Relaxed structures from a DFT study of an adlayer of CH on Hf/N-terminated HfN(100)

They can include metastable forms and reference structures, such as a clean host or a free molecule. Learned potentials proposed many of the starting structures, and made any amorphous part.

A slab (CHHf40N40), relaxed in rev-vdW-DF2 with the first 40 atoms held:
82
Lattice="10.1277 0 0 0 10.1277 0 0 0 22.5" pbc="T T F"
N 0.01 0 6
Hf 5.074 0 6
N 3.048 1.013 6
Hf 8.112 1.013 6
Hf 1.023 2.026 6
N 6.087 2.026 6
Hf 4.061 3.038 6
N 9.125 3.038 6
N 2.035 4.051 6
Hf 7.099 4.051 6
Hf 0.01 5.064 6
N 5.074 5.064 6
Hf 3.048 6.077 6
N 8.112 6.077 6
N 1.023 7.089 6
Hf 6.087 7.089 6
N 4.061 8.102 6
Hf 9.125 8.102 6
Hf 2.035 9.115 6
N 7.099 9.115 6
Hf 0.01 0 8.265
N 5.074 0 8.265
Hf 3.048 1.013 8.265
N 8.112 1.013 8.265
N 1.023 2.026 8.265
Hf 6.087 2.026 8.265
N 4.061 3.038 8.265
Hf 9.125 3.038 8.265
Hf 2.035 4.051 8.265
N 7.099 4.051 8.265
N 0.01 5.064 8.265
Hf 5.074 5.064 8.265
N 3.048 6.077 8.265
Hf 8.112 6.077 8.265
Hf 1.023 7.089 8.265
N 6.087 7.089 8.265
Hf 4.061 8.102 8.265
N 9.125 8.102 8.265
N 2.035 9.115 8.265
Hf 7.099 9.115 8.265
Hf 5.072 0.005 10.517
Hf 8.115 1.006 10.528
Hf 1.029 2.004 10.535
Hf 4.058 3.033 10.53
Hf 7.098 4.056 10.532
Hf 0.007 5.06 10.535
N 5.072 5.067 10.546
Hf 3.046 6.074 10.519
N 8.109 6.083 10.545
Hf 6.091 7.092 10.524
Hf 9.128 8.105 10.52
Hf 2.035 9.123 10.512
N 0.009 0 10.598
N 3.051 1.012 10.598
N 6.087 2.027 10.557
N 9.126 3.034 10.562
N 2.033 4.046 10.566
N 1.025 7.095 10.555
N 4.061 8.102 10.554
N 7.098 9.112 10.558
Hf 6.077 2.03 12.71
N 0.99 2.107 12.693
Hf 9.045 3.08 12.707
Hf 2.075 4.121 12.711
Hf 5.093 5.064 12.705
Hf 8.113 6.085 12.706
Hf 1.02 7.082 12.701
Hf 4.064 8.083 12.703
Hf 7.093 9.117 12.712
Hf 3.069 0.983 12.814
N 8.114 1.021 12.835
N 4.049 3.039 12.835
N 2.049 9.067 12.769
Hf 0.013 10.094 12.813
N 5.065 -0.001 12.857
N 7.085 4.059 12.877
N 0.013 5.056 12.865
N 3.058 6.084 12.857
N 6.091 7.096 12.852
N 9.127 8.113 12.858
C 1.199 1.518 14.041
H 0.956 2.205 14.877

A slab (CHHf40N40), relaxed in rev-vdW-DF2 with the first 40 atoms held:
82
Lattice="10.1277 0 0 0 10.1277 0 0 0 22.5" pbc="T T F"
N 0.01 0 6
Hf 5.074 0 6
N 3.048 1.013 6
Hf 8.112 1.013 6
Hf 1.023 2.026 6
N 6.087 2.026 6
Hf 4.061 3.038 6
N 9.125 3.038 6
N 2.035 4.051 6
Hf 7.099 4.051 6
Hf 0.01 5.064 6
N 5.074 5.064 6
Hf 3.048 6.077 6
N 8.112 6.077 6
N 1.023 7.089 6
Hf 6.087 7.089 6
N 4.061 8.102 6
Hf 9.125 8.102 6
Hf 2.035 9.115 6
N 7.099 9.115 6
Hf 0.01 0 8.265
N 5.074 0 8.265
Hf 3.048 1.013 8.265
N 8.112 1.013 8.265
N 1.023 2.026 8.265
Hf 6.087 2.026 8.265
N 4.061 3.038 8.265
Hf 9.125 3.038 8.265
Hf 2.035 4.051 8.265
N 7.099 4.051 8.265
N 0.01 5.064 8.265
Hf 5.074 5.064 8.265
N 3.048 6.077 8.265
Hf 8.112 6.077 8.265
Hf 1.023 7.089 8.265
N 6.087 7.089 8.265
Hf 4.061 8.102 8.265
N 9.125 8.102 8.265
N 2.035 9.115 8.265
Hf 7.099 9.115 8.265
Hf 5.078 0.003 10.524
Hf 8.115 1.015 10.52
Hf 1.022 2.034 10.512
Hf 4.059 3.043 10.517
Hf 7.103 4.045 10.528
Hf 0.017 5.042 10.535
Hf 3.045 6.072 10.53
Hf 6.085 7.094 10.532
N 4.059 8.105 10.546
Hf 9.122 8.099 10.535
Hf 2.033 9.112 10.519
N 7.096 9.121 10.545
N 0.013 0.006 10.555
N 3.049 1.012 10.554
N 6.085 2.022 10.558
N 9.124 3.038 10.598
N 2.038 4.05 10.598
N 5.075 5.065 10.557
N 8.114 6.072 10.562
N 1.02 7.084 10.566
Hf 3.051 0.994 12.703
Hf 6.08 2.028 12.712
Hf 5.065 5.069 12.71
N 10.106 5.144 12.692
Hf 8.033 6.118 12.707
Hf 1.062 7.159 12.71
Hf 4.081 8.103 12.705
Hf 7.1 9.123 12.707
Hf 0.007 10.12 12.702
N 1.036 1.977 12.769
Hf 9.128 3.005 12.814
Hf 2.056 4.022 12.814
N 7.102 4.059 12.835
N 3.037 6.077 12.835
N 5.078 0.006 12.852
N 8.115 1.024 12.858
N 4.052 3.037 12.857
N 6.073 7.097 12.877
N 9.128 8.094 12.865
N 2.045 9.122 12.858
C 0.186 4.556 14.041
H 10.071 5.244 14.877

A slab (C4H4Hf40N40), relaxed in rev-vdW-DF2 with the first 40 atoms held:
88
Lattice="10.1277 0 0 0 10.1277 0 0 0 22.5" pbc="T T F"
N 0.01 0 6
Hf 5.074 0 6
N 3.048 1.013 6
Hf 8.112 1.013 6
Hf 1.023 2.026 6
N 6.087 2.026 6
Hf 4.061 3.038 6
N 9.125 3.038 6
N 2.035 4.051 6
Hf 7.099 4.051 6
Hf 0.01 5.064 6
N 5.074 5.064 6
Hf 3.048 6.077 6
N 8.112 6.077 6
N 1.023 7.089 6
Hf 6.087 7.089 6
N 4.061 8.102 6
Hf 9.125 8.102 6
Hf 2.035 9.115 6
N 7.099 9.115 6
Hf 0.01 0 8.265
N 5.074 0 8.265
Hf 3.048 1.013 8.265
N 8.112 1.013 8.265
N 1.023 2.026 8.265
Hf 6.087 2.026 8.265
N 4.061 3.038 8.265
Hf 9.125 3.038 8.265
Hf 2.035 4.051 8.265
N 7.099 4.051 8.265
N 0.01 5.064 8.265
Hf 5.074 5.064 8.265
N 3.048 6.077 8.265
Hf 8.112 6.077 8.265
Hf 1.023 7.089 8.265
N 6.087 7.089 8.265
Hf 4.061 8.102 8.265
N 9.125 8.102 8.265
N 2.035 9.115 8.265
Hf 7.099 9.115 8.265
N 0.005 0.004 10.549
Hf 8.099 1.016 10.489
Hf 1.017 2.034 10.504
Hf 4.056 3.039 10.499
Hf 7.105 4.055 10.523
Hf 0.017 5.067 10.519
Hf 3.076 6.081 10.515
Hf 6.105 7.076 10.527
Hf 9.133 8.104 10.47
Hf 2.053 9.119 10.493
Hf 5.082 10.125 10.498
N 3.05 1.01 10.566
N 6.077 2.03 10.603
N 9.125 3.033 10.608
N 2.036 4.048 10.621
N 5.072 5.05 10.635
N 8.125 6.082 10.614
N 1.031 7.093 10.615
N 4.068 8.107 10.615
N 7.106 9.11 10.586
Hf 0.046 0 12.675
Hf 3.037 1.022 12.7
N 7.139 4.209 12.678
N 10.042 4.942 12.676
N 3.031 6.047 12.661
N 6.06 7.056 12.665
N 9.195 8.16 12.713
N 8.117 0.94 12.801
Hf 6.05 1.975 12.802
Hf 9.021 2.903 12.787
N 4.005 3.04 12.807
Hf 1.988 4.016 12.809
Hf 1.034 7.16 12.82
Hf 4.051 8.163 12.82
Hf 7.142 9.139 12.78
N 5.077 10.116 12.84
N 0.978 2.047 12.867
Hf 5.061 4.97 12.896
Hf 8.228 6.221 12.854
N 2.056 9.127 12.851
C 7.02 3.572 14.01
C 0.352 5.41 14.01
C 3.563 6.283 14.026
C 6.624 7.266 14.022
H 2.843 6.066 14.834
H 5.919 7.081 14.847
H 7.191 4.244 14.868
H 10.001 4.901 14.865

A slab (C4H4Hf40N40), relaxed in rev-vdW-DF2 with the first 40 atoms held:
88
Lattice="10.1277 0 0 0 10.1277 0 0 0 22.5" pbc="T T F"
N 0.01 0 6
Hf 5.074 0 6
N 3.048 1.013 6
Hf 8.112 1.013 6
Hf 1.023 2.026 6
N 6.087 2.026 6
Hf 4.061 3.038 6
N 9.125 3.038 6
N 2.035 4.051 6
Hf 7.099 4.051 6
Hf 0.01 5.064 6
N 5.074 5.064 6
Hf 3.048 6.077 6
N 8.112 6.077 6
N 1.023 7.089 6
Hf 6.087 7.089 6
N 4.061 8.102 6
Hf 9.125 8.102 6
Hf 2.035 9.115 6
N 7.099 9.115 6
Hf 0.01 0 8.265
N 5.074 0 8.265
Hf 3.048 1.013 8.265
N 8.112 1.013 8.265
N 1.023 2.026 8.265
Hf 6.087 2.026 8.265
N 4.061 3.038 8.265
Hf 9.125 3.038 8.265
Hf 2.035 4.051 8.265
N 7.099 4.051 8.265
N 0.01 5.064 8.265
Hf 5.074 5.064 8.265
N 3.048 6.077 8.265
Hf 8.112 6.077 8.265
Hf 1.023 7.089 8.265
N 6.087 7.089 8.265
Hf 4.061 8.102 8.265
N 9.125 8.102 8.265
N 2.035 9.115 8.265
Hf 7.099 9.115 8.265
Hf 8.104 1.01 10.47
Hf 1.005 2.037 10.528
Hf 4.034 3.034 10.515
Hf 7.094 4.047 10.52
Hf 0.006 5.058 10.522
Hf 3.054 6.075 10.498
Hf 6.093 7.081 10.504
Hf 9.138 8.099 10.488
Hf 2.028 9.118 10.497
N 7.102 9.111 10.55
Hf 5.056 10.124 10.492
N 0.003 0.004 10.586
N 3.042 1.007 10.62
N 6.078 2.021 10.616
N 9.113 3.031 10.612
N 2.038 4.064 10.634
N 5.074 5.066 10.623
N 8.113 6.081 10.608
N 1.033 7.085 10.604
N 4.059 8.105 10.569
N 8.043 0.952 12.713
N 1.047 2.068 12.667
N 4.081 3.063 12.661
N 7.197 4.17 12.676
N 10.1 4.906 12.676
Hf 4.072 8.092 12.7
Hf 7.065 9.114 12.675
Hf 3.05 0.956 12.828
Hf 6.079 1.954 12.819
Hf 5.122 5.097 12.812
N 3.105 6.079 12.805
Hf 8.216 6.208 12.787
Hf 1.06 7.138 12.802
N 9.12 8.171 12.8
N 2.034 9.125 12.835
Hf 10.095 10.1 12.781
Hf 9.015 2.89 12.85
Hf 2.053 4.153 12.892
N 6.132 7.068 12.869
N 5.051 10.119 12.85
C 0.493 1.821 14.023
C 3.544 2.845 14.028
C 6.763 3.703 14.011
C 0.089 5.539 14.01
H 4.271 3.051 14.833
H 1.178 2.055 14.852
H 7.249 4.208 14.866
H 10.044 4.864 14.867

A slab (C4H4Hf40N40), relaxed in rev-vdW-DF2 with the first 40 atoms held:
88
Lattice="10.1277 0 0 0 10.1277 0 0 0 22.5" pbc="T T F"
N 0.01 0 6
Hf 5.074 0 6
N 3.048 1.013 6
Hf 8.112 1.013 6
Hf 1.023 2.026 6
N 6.087 2.026 6
Hf 4.061 3.038 6
N 9.125 3.038 6
N 2.035 4.051 6
Hf 7.099 4.051 6
Hf 0.01 5.064 6
N 5.074 5.064 6
Hf 3.048 6.077 6
N 8.112 6.077 6
N 1.023 7.089 6
Hf 6.087 7.089 6
N 4.061 8.102 6
Hf 9.125 8.102 6
Hf 2.035 9.115 6
N 7.099 9.115 6
Hf 0.01 0 8.265
N 5.074 0 8.265
Hf 3.048 1.013 8.265
N 8.112 1.013 8.265
N 1.023 2.026 8.265
Hf 6.087 2.026 8.265
N 4.061 3.038 8.265
Hf 9.125 3.038 8.265
Hf 2.035 4.051 8.265
N 7.099 4.051 8.265
N 0.01 5.064 8.265
Hf 5.074 5.064 8.265
N 3.048 6.077 8.265
Hf 8.112 6.077 8.265
Hf 1.023 7.089 8.265
N 6.087 7.089 8.265
Hf 4.061 8.102 8.265
N 9.125 8.102 8.265
N 2.035 9.115 8.265
Hf 7.099 9.115 8.265
Hf 5.056 0.014 10.5
Hf 8.112 1.012 10.501
Hf 1.025 2.036 10.506
Hf 4.043 3.054 10.53
Hf 7.11 4.039 10.497
Hf 0.019 5.062 10.502
Hf 3.048 6.089 10.493
Hf 6.09 7.087 10.51
Hf 9.117 8.098 10.509
Hf 2.025 9.114 10.482
N 0.009 0.007 10.601
N 3.045 1.008 10.631
N 6.091 2.02 10.624
N 9.131 3.037 10.61
N 2.037 4.066 10.628
N 5.083 5.062 10.607
N 8.119 6.061 10.558
N 1.026 7.09 10.598
N 4.067 8.105 10.613
N 7.087 9.121 10.554
N 1.142 2.141 12.666
N 4.043 2.962 12.656
N 3.174 6.061 12.655
Hf 8.138 6.063 12.698
Hf 7.177 9.035 12.678
N 1.996 9.145 12.714
N 5.147 10.045 12.651
N 8.042 0.976 12.78
Hf 6.104 2.012 12.836
Hf 9.117 3.007 12.804
N 7.146 4.011 12.844
N 0.01 5.052 12.793
Hf 5.207 5.054 12.789
Hf 0.976 7.15 12.793
Hf 3.993 8.113 12.829
Hf 10.106 10.126 12.801
Hf 2.988 0.932 12.862
Hf 2.05 4.196 12.889
N 6.084 7.082 12.86
N 9.139 8.102 12.918
C 4.79 0.326 14.024
C 0.631 1.793 14.019
C 4.009 3.572 14.002
C 2.683 6.443 14.001
H 4.09 2.856 14.837
H 3.221 5.966 14.833
H 5.312 9.902 14.833
H 1.242 2.181 14.858

A slab (C4H4Hf40N40), relaxed in rev-vdW-DF2 with the first 40 atoms held:
88
Lattice="10.1277 0 0 0 10.1277 0 0 0 22.5" pbc="T T F"
N 0.01 0 6
Hf 5.074 0 6
N 3.048 1.013 6
Hf 8.112 1.013 6
Hf 1.023 2.026 6
N 6.087 2.026 6
Hf 4.061 3.038 6
N 9.125 3.038 6
N 2.035 4.051 6
Hf 7.099 4.051 6
Hf 0.01 5.064 6
N 5.074 5.064 6
Hf 3.048 6.077 6
N 8.112 6.077 6
N 1.023 7.089 6
Hf 6.087 7.089 6
N 4.061 8.102 6
Hf 9.125 8.102 6
Hf 2.035 9.115 6
N 7.099 9.115 6
Hf 0.01 0 8.265
N 5.074 0 8.265
Hf 3.048 1.013 8.265
N 8.112 1.013 8.265
N 1.023 2.026 8.265
Hf 6.087 2.026 8.265
N 4.061 3.038 8.265
Hf 9.125 3.038 8.265
Hf 2.035 4.051 8.265
N 7.099 4.051 8.265
N 0.01 5.064 8.265
Hf 5.074 5.064 8.265
N 3.048 6.077 8.265
Hf 8.112 6.077 8.265
Hf 1.023 7.089 8.265
N 6.087 7.089 8.265
Hf 4.061 8.102 8.265
N 9.125 8.102 8.265
N 2.035 9.115 8.265
Hf 7.099 9.115 8.265
Hf 8.105 1.016 10.498
Hf 1.006 2.021 10.492
Hf 4.053 3.036 10.47
Hf 7.082 4.063 10.529
Hf 10.11 5.059 10.516
Hf 3.042 6.072 10.518
Hf 6.083 7.083 10.521
Hf 9.131 8.1 10.498
Hf 2.042 9.106 10.504
Hf 5.087 10.124 10.488
N 0.008 0.002 10.569
N 3.052 1.008 10.55
N 6.08 2.03 10.586
N 9.119 3.032 10.618
N 2.027 4.046 10.615
N 5.061 5.057 10.612
N 8.114 6.089 10.633
N 1.023 7.092 10.623
N 4.062 8.107 10.611
N 7.109 9.11 10.604
Hf 3.013 1.012 12.675
N 3.993 2.977 12.713
N 7.125 4.088 12.668
N 0.03 5.089 12.661
N 3.145 6.198 12.674
N 6.046 6.932 12.674
Hf 0.021 10.117 12.7
N 5.069 0.068 12.8
N 8.111 1.024 12.836
Hf 6.043 1.999 12.781
Hf 9.131 2.98 12.826
Hf 2.029 3.98 12.818
Hf 1.071 7.121 12.812
N 9.183 8.104 12.805
Hf 4.166 8.234 12.79
Hf 7.139 9.163 12.801
N 1.001 2.017 12.851
Hf 4.962 4.917 12.851
Hf 8.127 6.177 12.894
N 2.081 9.091 12.867
C 6.565 3.856 14.024
C 9.622 4.87 14.028
C 2.716 5.728 14.009
C 6.175 7.562 14.01
H 0.221 5.075 14.834
H 7.256 4.07 14.852
H 3.199 6.237 14.863
H 6.005 6.883 14.863

A slab (C6H6Hf40N40), relaxed in rev-vdW-DF2 with the first 40 atoms held:
92
Lattice="10.1277 0 0 0 10.1277 0 0 0 22.5" pbc="T T F"
N 0.01 0 6
Hf 5.074 0 6
N 3.048 1.013 6
Hf 8.112 1.013 6
Hf 1.023 2.026 6
N 6.087 2.026 6
Hf 4.061 3.038 6
N 9.125 3.038 6
N 2.035 4.051 6
Hf 7.099 4.051 6
Hf 0.01 5.064 6
N 5.074 5.064 6
Hf 3.048 6.077 6
N 8.112 6.077 6
N 1.023 7.089 6
Hf 6.087 7.089 6
N 4.061 8.102 6
Hf 9.125 8.102 6
Hf 2.035 9.115 6
N 7.099 9.115 6
Hf 0.01 0 8.265
N 5.074 0 8.265
Hf 3.048 1.013 8.265
N 8.112 1.013 8.265
N 1.023 2.026 8.265
Hf 6.087 2.026 8.265
N 4.061 3.038 8.265
Hf 9.125 3.038 8.265
Hf 2.035 4.051 8.265
N 7.099 4.051 8.265
N 0.01 5.064 8.265
Hf 5.074 5.064 8.265
N 3.048 6.077 8.265
Hf 8.112 6.077 8.265
Hf 1.023 7.089 8.265
N 6.087 7.089 8.265
Hf 4.061 8.102 8.265
N 9.125 8.102 8.265
N 2.035 9.115 8.265
Hf 7.099 9.115 8.265
Hf 8.096 1.014 10.465
Hf 1.007 2.053 10.493
Hf 4.045 3.06 10.516
Hf 7.097 4.057 10.515
Hf 0.015 5.056 10.516
Hf 3.066 6.053 10.517
Hf 6.102 7.063 10.492
Hf 9.14 8.103 10.463
Hf 2.038 9.122 10.476
Hf 5.072 10.121 10.477
N 0.005 0.003 10.595
N 3.045 1.014 10.603
N 6.08 2.025 10.639
N 9.112 3.029 10.637
N 2.032 4.049 10.645
N 5.08 5.065 10.644
N 8.126 6.085 10.635
N 1.029 7.091 10.635
N 4.063 8.101 10.603
N 7.103 9.112 10.594
N 1.085 2.006 12.647
N 6.026 7.115 12.646
N 8.037 0.936 12.72
N 4.089 3.169 12.684
N 7.169 4.216 12.692
N 10.076 4.896 12.692
N 3.017 5.97 12.675
N 9.196 8.184 12.72
Hf 10.117 0.018 12.757
Hf 3.097 0.946 12.784
Hf 1.071 7.178 12.846
Hf 4.008 8.162 12.783
Hf 7.122 9.096 12.756
N 2.024 9.168 12.833
N 5.085 10.066 12.824
Hf 6.022 1.938 12.855
Hf 8.956 2.902 12.887
Hf 8.282 6.211 12.882
Hf 1.957 3.997 12.974
Hf 5.167 5.122 12.969
C 0.498 2.041 14.013
C 3.646 2.697 14.024
C 6.881 3.6 14.021
C 0.233 5.514 14.02
C 3.498 6.373 14.027
C 6.615 7.073 14.01
H 1.219 1.888 14.83
H 5.896 7.228 14.829
H 4.209 3.121 14.874
H 7.194 4.205 14.887
H 10.041 4.914 14.887
H 2.873 6.016 14.865

A slab (C6H6Hf40N40), relaxed in rev-vdW-DF2 with the first 40 atoms held:
92
Lattice="10.1277 0 0 0 10.1277 0 0 0 22.5" pbc="T T F"
N 0.01 0 6
Hf 5.074 0 6
N 3.048 1.013 6
Hf 8.112 1.013 6
Hf 1.023 2.026 6
N 6.087 2.026 6
Hf 4.061 3.038 6
N 9.125 3.038 6
N 2.035 4.051 6
Hf 7.099 4.051 6
Hf 0.01 5.064 6
N 5.074 5.064 6
Hf 3.048 6.077 6
N 8.112 6.077 6
N 1.023 7.089 6
Hf 6.087 7.089 6
N 4.061 8.102 6
Hf 9.125 8.102 6
Hf 2.035 9.115 6
N 7.099 9.115 6
Hf 0.01 0 8.265
N 5.074 0 8.265
Hf 3.048 1.013 8.265
N 8.112 1.013 8.265
N 1.023 2.026 8.265
Hf 6.087 2.026 8.265
N 4.061 3.038 8.265
Hf 9.125 3.038 8.265
Hf 2.035 4.051 8.265
N 7.099 4.051 8.265
N 0.01 5.064 8.265
Hf 5.074 5.064 8.265
N 3.048 6.077 8.265
Hf 8.112 6.077 8.265
Hf 1.023 7.089 8.265
N 6.087 7.089 8.265
Hf 4.061 8.102 8.265
N 9.125 8.102 8.265
N 2.035 9.115 8.265
Hf 7.099 9.115 8.265
Hf 8.105 0.991 10.457
Hf 1.017 2.038 10.503
Hf 4.039 3.028 10.514
Hf 7.105 4.048 10.517
Hf 0.011 5.052 10.512
Hf 3.069 6.077 10.482
Hf 6.103 7.059 10.508
Hf 9.124 8.09 10.466
Hf 2.036 9.127 10.476
Hf 5.055 10.115 10.497
N 3.034 1.012 10.641
N 6.086 2.021 10.615
N 9.115 3.024 10.615
N 2.044 4.063 10.646
N 5.072 5.061 10.639
N 8.125 6.076 10.642
N 1.03 7.089 10.623
N 4.055 8.101 10.626
N 7.093 9.104 10.62
N 0.007 10.125 10.601
N 4.958 0.104 12.647
N 8.083 0.9 12.695
N 1.047 2.171 12.669
N 4.127 3.029 12.669
N 7.167 4.134 12.669
N 10.067 4.912 12.685
N 6.076 7.095 12.661
Hf 6.145 1.955 12.821
Hf 9.035 2.847 12.844
N 3.134 6.129 12.777
Hf 1.065 7.124 12.805
Hf 4.018 8.127 12.805
N 9.115 8.133 12.777
N 2.044 9.115 12.799
Hf 7.102 9.121 12.83
Hf 10.103 10.072 12.78
Hf 2.911 1.049 12.916
Hf 2.062 4.23 12.897
Hf 5.115 5.038 12.923
Hf 8.241 6.16 12.898
C 0.68 1.63 14.002
C 3.557 3.033 14.049
C 7.039 3.535 14.021
C 0.243 5.476 14.032
C 6.372 6.636 14.048
C 5.246 9.714 14.009
H 4.92 0.249 14.838
H 5.996 7.304 14.842
H 1.064 2.205 14.857
H 4.31 3 14.857
H 7.208 4.22 14.863
H 10.053 4.858 14.888

A slab (C6H6Hf40N40), relaxed in rev-vdW-DF2 with the first 40 atoms held:
92
Lattice="10.1277 0 0 0 10.1277 0 0 0 22.5" pbc="T T F"
N 0.01 0 6
Hf 5.074 0 6
N 3.048 1.013 6
Hf 8.112 1.013 6
Hf 1.023 2.026 6
N 6.087 2.026 6
Hf 4.061 3.038 6
N 9.125 3.038 6
N 2.035 4.051 6
Hf 7.099 4.051 6
Hf 0.01 5.064 6
N 5.074 5.064 6
Hf 3.048 6.077 6
N 8.112 6.077 6
N 1.023 7.089 6
Hf 6.087 7.089 6
N 4.061 8.102 6
Hf 9.125 8.102 6
Hf 2.035 9.115 6
N 7.099 9.115 6
Hf 0.01 0 8.265
N 5.074 0 8.265
Hf 3.048 1.013 8.265
N 8.112 1.013 8.265
N 1.023 2.026 8.265
Hf 6.087 2.026 8.265
N 4.061 3.038 8.265
Hf 9.125 3.038 8.265
Hf 2.035 4.051 8.265
N 7.099 4.051 8.265
N 0.01 5.064 8.265
Hf 5.074 5.064 8.265
N 3.048 6.077 8.265
Hf 8.112 6.077 8.265
Hf 1.023 7.089 8.265
N 6.087 7.089 8.265
Hf 4.061 8.102 8.265
N 9.125 8.102 8.265
N 2.035 9.115 8.265
Hf 7.099 9.115 8.265
Hf 5.066 0 10.466
Hf 8.093 1.009 10.46
Hf 1.004 2.029 10.492
Hf 4.035 3.053 10.52
Hf 7.081 4.066 10.494
Hf 0.006 5.08 10.52
Hf 3.055 6.06 10.507
Hf 6.104 7.082 10.478
Hf 9.141 8.105 10.489
Hf 2.026 9.114 10.488
N 0.006 -0.001 10.617
N 3.041 1.009 10.613
N 6.08 2.028 10.629
N 9.111 3.035 10.622
N 2.02 4.042 10.64
N 5.079 5.072 10.642
N 8.117 6.086 10.638
N 4.072 8.098 10.611
N 7.102 9.116 10.604
N 1.037 7.086 10.654
N 7.165 4.172 12.647
N 8.015 1.012 12.69
N 1.079 1.927 12.663
N 4.076 3.11 12.664
N 10.076 4.952 12.666
N 3.021 5.874 12.698
N 6.147 7.091 12.724
N 9.301 8.057 12.661
Hf 10.036 0.04 12.844
Hf 3.109 0.912 12.789
Hf 6.064 2.002 12.85
Hf 9.006 2.945 12.829
Hf 4.115 8.121 12.79
N 2.026 9.156 12.819
Hf 7.064 9.151 12.786
Hf 1.92 3.927 12.945
Hf 5.127 5.169 12.9
Hf 8.182 6.198 12.897
Hf 1.212 7.124 12.896
N 5.096 10.113 12.859
C 0.501 2.117 14.019
C 3.597 2.727 14.017
C 6.724 3.837 14.028
C 0.124 5.543 14.016
C 3.366 6.466 14.02
C 8.763 8.421 13.996
H 7.409 4.183 14.834
H 9.323 8.009 14.85
H 1.18 1.881 14.851
H 4.213 3.1 14.852
H 10.07 4.847 14.854
H 2.982 5.912 14.889

A slab (C6H6Hf40N40), relaxed in rev-vdW-DF2 with the first 40 atoms held:
92
Lattice="10.1277 0 0 0 10.1277 0 0 0 22.5" pbc="T T F"
N 0.01 0 6
Hf 5.074 0 6
N 3.048 1.013 6
Hf 8.112 1.013 6
Hf 1.023 2.026 6
N 6.087 2.026 6
Hf 4.061 3.038 6
N 9.125 3.038 6
N 2.035 4.051 6
Hf 7.099 4.051 6
Hf 0.01 5.064 6
N 5.074 5.064 6
Hf 3.048 6.077 6
N 8.112 6.077 6
N 1.023 7.089 6
Hf 6.087 7.089 6
N 4.061 8.102 6
Hf 9.125 8.102 6
Hf 2.035 9.115 6
N 7.099 9.115 6
Hf 0.01 0 8.265
N 5.074 0 8.265
Hf 3.048 1.013 8.265
N 8.112 1.013 8.265
N 1.023 2.026 8.265
Hf 6.087 2.026 8.265
N 4.061 3.038 8.265
Hf 9.125 3.038 8.265
Hf 2.035 4.051 8.265
N 7.099 4.051 8.265
N 0.01 5.064 8.265
Hf 5.074 5.064 8.265
N 3.048 6.077 8.265
Hf 8.112 6.077 8.265
Hf 1.023 7.089 8.265
N 6.087 7.089 8.265
Hf 4.061 8.102 8.265
N 9.125 8.102 8.265
N 2.035 9.115 8.265
Hf 7.099 9.115 8.265
Hf 5.053 0.005 10.471
Hf 8.106 1.036 10.468
Hf 1.02 2.042 10.514
Hf 4.043 3.035 10.515
Hf 7.095 4.041 10.493
Hf 0.027 5.06 10.522
Hf 3.042 6.056 10.521
Hf 6.087 7.067 10.473
Hf 9.151 8.121 10.457
Hf 2.03 9.113 10.498
N 0.006 0.006 10.64
N 3.047 1.008 10.635
N 9.118 3.039 10.625
N 2.038 4.046 10.646
N 5.077 5.062 10.64
N 8.121 6.093 10.601
N 1.024 7.093 10.625
N 4.068 8.101 10.602
N 7.1 9.115 10.559
N 6.084 2.022 10.652
N 8.041 0.994 12.745
N 1.094 2.011 12.693
N 4.077 3.131 12.695
N 7.199 4.193 12.662
N 0.003 4.968 12.668
N 2.915 6.093 12.675
N 9.106 8.208 12.724
N 2.179 9.005 12.669
Hf 7.097 9.124 12.656
Hf 8.196 6.226 12.759
N 6.197 7.088 12.803
Hf 4.205 7.997 12.759
N 5.074 10.05 12.801
Hf 10.061 0.065 12.876
Hf 3.073 0.891 12.873
Hf 6.008 1.956 12.888
Hf 8.992 2.961 12.867
Hf 5.181 5.097 12.886
Hf 0.929 7.213 12.877
Hf 2.041 4.034 13.018
C 0.54 2.302 14.04
C 3.774 2.567 14.04
C 6.83 3.688 14.02
C 0.028 5.576 14.022
C 3.529 5.989 14.024
C 1.649 9.361 14.017
H 1.13 1.904 14.874
H 4.169 3.154 14.879
H 7.282 4.24 14.864
H 9.965 4.879 14.854
H 2.861 6.247 14.862
H 2.225 8.958 14.869
